Relaxed crystal structures

Ba2Ti6O13 (C2/m), relaxed in r2SCAN+U+rVV10:
{"group": "C2/m", "cell": {"a": 15.082, "b": 3.947, "c": 9.062, "beta": 98.27}, "sites": [["Ba", "4i", 0.4485, 0, 0.2236], ["Ti", "4i", 0.1207, 0, 0.1001], ["Ti", "4i", 0.1685, 0, 0.4441], ["Ti", "4i", 0.2475, 0, 0.7786], ["O", "2a", 0, 0, 0], ["O", "4i", 0.0702, 0, 0.3015], ["O", "4i", 0.1296, 0, 0.6213], ["O", "4i", 0.1706, 0, 0.9213], ["O", "4i", 0.2365, 0, 0.2472], ["O", "4i", 0.3, 0, 0.5696], ["O", "4i", 0.3761, 0, 0.889]]}

Ba3Ti2O7 (I4/mmm), relaxed in r2SCAN+U+rVV10:
{"group": "I4/mmm", "cell": {"a": 3.994, "c": 21.261}, "sites": [["Ba", "2b", 0, 0, 0.5], ["Ba", "4e", 0, 0, 0.3161], ["Ti", "4e", 0, 0, 0.0951], ["O", "2a", 0, 0, 0], ["O", "8g", 0, 0.5, 0.0946], ["O", "4e", 0, 0, 0.1865]]}

Ba3Ti2O7 (I4/mmm), relaxed in r2SCAN+U:
{"group": "I4/mmm", "cell": {"a": 4.007, "c": 21.349}, "sites": [["Ba", "2b", 0, 0, 0.5], ["Ba", "4e", 0, 0, 0.3165], ["Ti", "4e", 0, 0, 0.095], ["O", "2a", 0, 0, 0], ["O", "8g", 0, 0.5, 0.0946], ["O", "4e", 0, 0, 0.186]]}

Ba4Ti2O7(O2) (P4/mmm), relaxed in r2SCAN+U+rVV10:
{"group": "P4/mmm", "cell": {"a": 3.958, "c": 14.333}, "sites": [["Ba", "1c", 0.5, 0.5, 0], ["Ba", "2h", 0.5, 0.5, 0.272], ["Ba", "1b", 0, 0, 0.5], ["Ti", "2g", 0, 0, 0.1424], ["O", "1a", 0, 0, 0], ["O", "4i", 0, 0.5, 0.1407], ["O", "2g", 0, 0, 0.2796], ["O", "2h", 0.5, 0.5, 0.449]]}

Ba6Ti4O13(O2) (P4/nmm), relaxed in r2SCAN+U+rVV10:
{"group": "P4/nmm", "origin": 2, "cell": {"a": 5.611, "c": 22.432}, "sites": [["Ba", "2a", 0.75, 0.25, 0], ["Ba", "4f", 0.75, 0.25, 0.1786], ["Ba", "4f", 0.75, 0.25, 0.3538], ["Ba", "2c", 0.25, 0.25, 0.486], ["Ti", "2c", 0.25, 0.25, 0.0869], ["Ti", "2c", 0.25, 0.25, 0.2684], ["Ti", "2c", 0.25, 0.25, 0.9071], ["Ti", "2c", 0.25, 0.25, 0.7268], ["O", "2c", 0.25, 0.25, 0.0021], ["O", "2c", 0.25, 0.25, 0.1818], ["O", "2c", 0.25, 0.25, 0.3617], ["O", "2c", 0.25, 0.25, 0.8229], ["O", "2c", 0.25, 0.25, 0.6438], ["O", "4f", 0.75, 0.25, 0.4674], ["O", "8j", 0, 0, 0.9103], ["O", "8j", 0.0001, 0.0001, 0.7304]]}

Ba3Ti2O6(O2) (Cm), relaxed in r2SCAN+U+rVV10:
{"group": "Cm", "cell": {"a": 24.381, "b": 3.969, "c": 3.948, "beta": 100.46}, "sites": [["Ba", "2a", 0, 0, 0.5], ["Ba", "2a", 0.8305, 0, 0.3118], ["Ba", "2a", 0.1734, 0, 0.716], ["Ti", "2a", 0.5817, 0, 0.0886], ["Ti", "2a", 0.4111, 0, 0.9016], ["O", "2a", 0.5049, 0, 0.0068], ["O", "2a", 0.087, 0, 0.1015], ["O", "2a", 0.5896, 0, 0.6068], ["O", "2a", 0.9165, 0, 0.9065], ["O", "2a", 0.4171, 0, 0.4073], ["O", "2a", 0.3351, 0, 0.8157], ["O", "2a", 0.6717, 0, 0.2457], ["O", "2a", 0.7248, 0, 1.1209]]}

Ba3Ti2O6(O2) (C2/m), relaxed in r2SCAN+U+rVV10:
{"group": "C2/m", "cell": {"a": 24.161, "b": 3.978, "c": 7.915, "beta": 99.35}, "sites": [["Ba", "2a", 0, 0, 0], ["Ba", "2c", 0, 0, 0.5], ["Ba", "4i", 0.172, 0, 0.0932], ["Ba", "4i", 0.1714, 0, 0.5868], ["Ti", "4i", 0.5797, 0, 0.2892], ["Ti", "4i", 0.4082, 0, 0.2027], ["O", "4i", 0.5027, 0, 0.2513], ["O", "4i", 0.3324, 0, 0.1636], ["O", "4i", 0.6716, 0, 0.3562], ["O", "4i", 0.7228, 0, 0.277], ["O", "4i", 0.0858, 0, 0.2909], ["O", "4i", 0.9146, 0, 0.2075], ["O", "4i", 0.5866, 0, 0.045], ["O", "4i", 0.5871, 0, 0.5408]]}

Ba11Ti8O26(O2) (Pmmm), relaxed in r2SCAN+U+rVV10:
{"group": "Pmmm", "cell": {"a": 5.594, "b": 5.644, "c": 21.379}, "sites": [["Ba", "1b", 0.5, 0, 0], ["Ba", "1e", 0, 0.5, 0], ["Ba", "2s", 0.5, 0, 0.1869], ["Ba", "2r", 0, 0.5, 0.186], ["Ba", "2s", 0.5, 0, 0.376], ["Ba", "2r", 0, 0.5, 0.3682], ["Ba", "1c", 0, 0, 0.5], ["Ti", "2q", 0, 0, 0.0929], ["Ti", "2t", 0.5, 0.5, 0.0944], ["Ti", "2q", 0, 0, 0.2805], ["Ti", "2t", 0.5, 0.5, 0.2844], ["O", "1a", 0, 0, 0], ["O", "1f", 0.5, 0.5, 0], ["O", "2q", 0, 0, 0.1885], ["O", "2t", 0.5, 0.5, 0.1852], ["O", "2q", 0, 0, 0.3788], ["O", "2t", 0.5, 0.5, 0.3695], ["O", "8A", 0.2488, 0.2487, 0.0936], ["O", "8A", 0.2466, 0.2496, 0.2822], ["O", "2p", 0.5, 0.1324, 0.5]]}

Ba17Ti14O44(O2) (Immm), relaxed in r2SCAN+U+rVV10:
{"group": "Immm", "cell": {"a": 5.607, "b": 5.634, "c": 67.04}, "sites": [["Ba", "2a", 0, 0, 0], ["Ba", "4j", 0.5, 0, 0.0395], ["Ba", "4j", 0.5, 0, 0.1], ["Ba", "4j", 0.5, 0, 0.16], ["Ba", "4j", 0.5, 0, 0.22], ["Ba", "4j", 0.5, 0, 0.28], ["Ba", "4j", 0.5, 0, 0.34], ["Ba", "4j", 0.5, 0, 0.3997], ["Ba", "4j", 0.5, 0, 0.4579], ["Ti", "4i", 0, 0, 0.0704], ["Ti", "4i", 0, 0, 0.131], ["Ti", "4i", 0, 0, 0.1912], ["Ti", "4i", 0, 0, 0.2512], ["Ti", "4i", 0, 0, 0.3112], ["Ti", "4i", 0, 0, 0.3712], ["Ti", "4i", 0, 0, 0.4316], ["O", "4i", 0, 0, 0.0386], ["O", "4i", 0, 0, 0.0991], ["O", "4i", 0, 0, 0.1593], ["O", "4i", 0, 0, 0.2193], ["O", "4i", 0, 0, 0.2793], ["O", "4i", 0, 0, 0.3393], ["O", "4i", 0, 0, 0.3992], ["O", "4i", 0, 0, 0.4585], ["O", "16o", 0.2475, 0.2505, 0.0696], ["O", "16o", 0.25, 0.2498, 0.1299], ["O", "16o", 0.25, 0.25, 0.19], ["O", "8k", 0.25, 0.25, 0.25], ["O", "4h", 0, 0.3674, 0.5]]}

TiO2 (C2/m), relaxed in r2SCAN+U+rVV10:
{"group": "C2/m", "cell": {"a": 12.192, "b": 3.737, "c": 6.548, "beta": 107.01}, "sites": [["Ti", "4i", 0.1947, 0, 0.2832], ["Ti", "4i", 0.1007, 0, 0.709], ["O", "4i", 0.1324, 0, 0.0036], ["O", "4i", 0.2638, 0, 0.6524], ["O", "4i", 0.0586, 0, 0.3718], ["O", "4i", 0.3613, 0, 0.2941]]}

Ba8Ti6O19(O2) (P4/nmm), relaxed in r2SCAN+U+rVV10:
{"group": "P4/nmm", "origin": 2, "cell": {"a": 5.617, "c": 30.462}, "sites": [["Ba", "2a", 0.75, 0.25, 0], ["Ba", "4f", 0.75, 0.25, 0.132], ["Ba", "4f", 0.75, 0.25, 0.2635], ["Ba", "4f", 0.75, 0.25, 0.3924], ["Ba", "2c", 0.25, 0.25, 0.4897], ["Ti", "2c", 0.25, 0.25, 0.0636], ["Ti", "2c", 0.25, 0.25, 0.1959], ["Ti", "2c", 0.25, 0.25, 0.3296], ["Ti", "2c", 0.25, 0.25, 0.9315], ["Ti", "2c", 0.25, 0.25, 0.7995], ["Ti", "2c", 0.25, 0.25, 0.6669], ["O", "2c", 0.25, 0.25, 0.0015], ["O", "2c", 0.25, 0.25, 0.1336], ["O", "2c", 0.25, 0.25, 0.2658], ["O", "2c", 0.25, 0.25, 0.3982], ["O", "2c", 0.25, 0.25, 0.8694], ["O", "2c", 0.25, 0.25, 0.7375], ["O", "2c", 0.25, 0.25, 0.6058], ["O", "4f", 0.75, 0.25, 0.476], ["O", "8j", 0, 0, 0.934], ["O", "8j", 0.0001, 0.0001, 0.8019], ["O", "8j", 0.0001, 0.0001, 0.6695]]}

Ba8Ti6O19(O2) (P4/nmm), relaxed in r2SCAN+U+rVV10:
{"group": "P4/nmm", "origin": 2, "cell": {"a": 3.978, "c": 60.11}, "sites": [["Ba", "2c", 0.25, 0.25, 0.9766], ["Ba", "2c", 0.25, 0.25, 0.911], ["Ba", "2c", 0.25, 0.25, 0.8449], ["Ba", "2c", 0.25, 0.25, 0.7785], ["Ba", "2c", 0.25, 0.25, 0.7122], ["Ba", "2c", 0.25, 0.25, 0.646], ["Ba", "2c", 0.25, 0.25, 0.5811], ["Ba", "2c", 0.25, 0.25, 0.4715], ["Ti", "2c", 0.25, 0.25, 0.0549], ["Ti", "2c", 0.25, 0.25, 0.1218], ["Ti", "2c", 0.25, 0.25, 0.1883], ["Ti", "2c", 0.25, 0.25, 0.2547], ["Ti", "2c", 0.25, 0.25, 0.3212], ["Ti", "2c", 0.25, 0.25, 0.3883], ["O", "2c", 0.25, 0.25, 0.0226], ["O", "2c", 0.25, 0.25, 0.0887], ["O", "2c", 0.25, 0.25, 0.1551], ["O", "2c", 0.25, 0.25, 0.2215], ["O", "2c", 0.25, 0.25, 0.2879], ["O", "2c", 0.25, 0.25, 0.3543], ["O", "2c", 0.25, 0.25, 0.4208], ["O", "2c", 0.25, 0.25, 0.5389], ["O", "2c", 0.25, 0.25, 0.5145], ["O", "4f", 0.75, 0.25, 0.0551], ["O", "4f", 0.75, 0.25, 0.1219], ["O", "4f", 0.75, 0.25, 0.1883], ["O", "4f", 0.75, 0.25, 0.2547], ["O", "4f", 0.75, 0.25, 0.3212], ["O", "4f", 0.75, 0.25, 0.3878]]}

Ba8Ti6O19(O2) (Pm), relaxed in r2SCAN+U+rVV10:
{"group": "Pm", "cell": {"a": 3.987, "b": 3.981, "c": 30.555, "beta": 90.27}, "sites": [["Ba", "1b", 0.5, 0.5, 0], ["Ba", "1b", 0.5011, 0.5, 0.1301], ["Ba", "1b", 0.5062, 0.5, 0.2608], ["Ba", "1b", 0.5126, 0.5, 0.3888], ["Ba", "1a", 0.0155, 0, 0.4805], ["Ba", "1a", 0.0196, 0, 0.6114], ["Ba", "1a", 0.0253, 0, 0.7432], ["Ba", "1a", 0.0493, 0, 0.879], ["Ti", "1a", 0.002, 0, 0.0615], ["Ti", "1a", -0.0056, 0, 0.1943], ["Ti", "1a", 0.0052, 0, 0.3269], ["Ti", "1b", 0.5121, 0.5, 0.5432], ["Ti", "1b", 0.5128, 0.5, 0.6754], ["Ti", "1b", 0.5177, 0.5, 0.8067], ["O", "1a", -0.0021, 0, 0.001], ["O", "1a", 0.0053, 0, 0.1326], ["O", "1a", 0.0119, 0, 0.264], ["O", "1a", 0.016, 0, 0.3946], ["O", "1b", 0.5197, 0.5, 0.4824], ["O", "1b", 0.5265, 0.5, 0.6138], ["O", "1b", 0.534, 0.5, 0.7452], ["O", "1b", 0.5924, 0.5, 0.8747], ["O", "1b", 0.4014, 0.5, 0.9154], ["O", "1a", 0.5, 0, 0.0646], ["O", "1b", 0.0003, 0.5, 0.0646], ["O", "1a", 0.5149, 0, 0.1971], ["O", "1b", 0.0106, 0.5, 0.1971], ["O", "1a", 0.5162, 0, 0.3288], ["O", "1b", 0.0136, 0.5, 0.3288], ["O", "1a", 0.5228, 0, 0.5462], ["O", "1b", 0.0259, 0.5, 0.5461], ["O", "1a", 0.5315, 0, 0.6784], ["O", "1b", 0.0365, 0.5, 0.6786], ["O", "1a", 0.5406, 0, 0.8096], ["O", "1b", 0.0484, 0.5, 0.8121]]}
